Relaxed surfaces of HfNb3C4 (Cmmm)

Miller indices refer to the conventional cell with roughly a = 9.0 Å, b = 6.4 Å, c = 3.2 Å. A slab's termination, or an adsorbate's site, needn't be the most stable one. Unless it was free, the lattice is the bulk crystal's, which may come from another functional.

A (100) slab (12 C, 3 Hf and 9 Nb atoms), relaxed in r2SCAN with the first 8 atoms held:
24
Lattice="3.1942 0 0 0 6.3961 0 0 0 26.2999" pbc="T T F"
Hf 0 0 12.012
C 1.597 1.625 12.012
Nb 0 3.198 12.012
C 1.597 4.771 12.012
C 0 3.198 14.249
C 0 0 14.288
Nb 1.597 1.599 14.268
Nb 1.597 4.797 14.268
C 1.597 1.555 7.475
Hf 0 3.198 7.545
C 1.597 4.841 7.475
Nb 0 0 7.658
C 0 0 9.714
C 0 3.198 9.74
Nb 1.597 1.664 9.787
Nb 1.597 4.732 9.787
Nb 0 0 16.508
C 1.597 1.583 16.549
Hf 0 3.198 16.489
C 1.597 4.813 16.549
Nb 1.597 1.588 18.639
Nb 1.597 4.808 18.639
C 0 0 18.81
C 0 3.198 18.809

A (021) slab (20 C, 5 Hf and 15 Nb atoms), relaxed in r2SCAN:
40
Lattice="6.3867 0 0 0.0111 6.3867 0 0 0 24.0768" pbc="T T F"
C 1.58 1.577 7.492
C 4.818 1.579 7.507
C 1.587 4.815 7.507
C 4.822 4.814 7.5
Hf 3.2 3.195 7.559
Nb 0.007 0.007 7.665
Nb 6.387 3.21 7.676
Nb 3.221 6.382 7.676
C 6.394 6.383 9.732
Hf 1.617 1.614 9.825
Nb 4.771 1.638 9.807
C 3.213 3.207 9.755
C 6.391 3.211 9.767
Nb 1.647 4.768 9.807
Nb 4.785 4.777 9.814
C 3.222 6.386 9.767
Hf 0.008 0.008 12.038
Nb 3.201 0.008 12.038
C 4.791 1.614 12.038
Nb 0.013 3.201 12.038
Nb 3.207 3.201 12.038
C 1.622 4.788 12.038
C 4.8 4.792 12.016
C 1.613 1.611 12.061
C 0.019 0.019 14.345
C 3.191 0.016 14.31
Nb 1.628 1.625 14.263
Nb 4.767 1.634 14.27
C 0.022 3.191 14.31
C 3.2 3.195 14.322
Nb 1.643 4.764 14.27
Hf 4.796 4.788 14.252
Nb 0.008 0.008 16.412
Nb 3.192 0.02 16.401
Nb 0.026 3.192 16.401
Hf 3.213 3.207 16.518
C 1.591 1.588 16.577
C 4.826 1.587 16.57
C 1.595 4.823 16.57
C 4.833 4.825 16.585
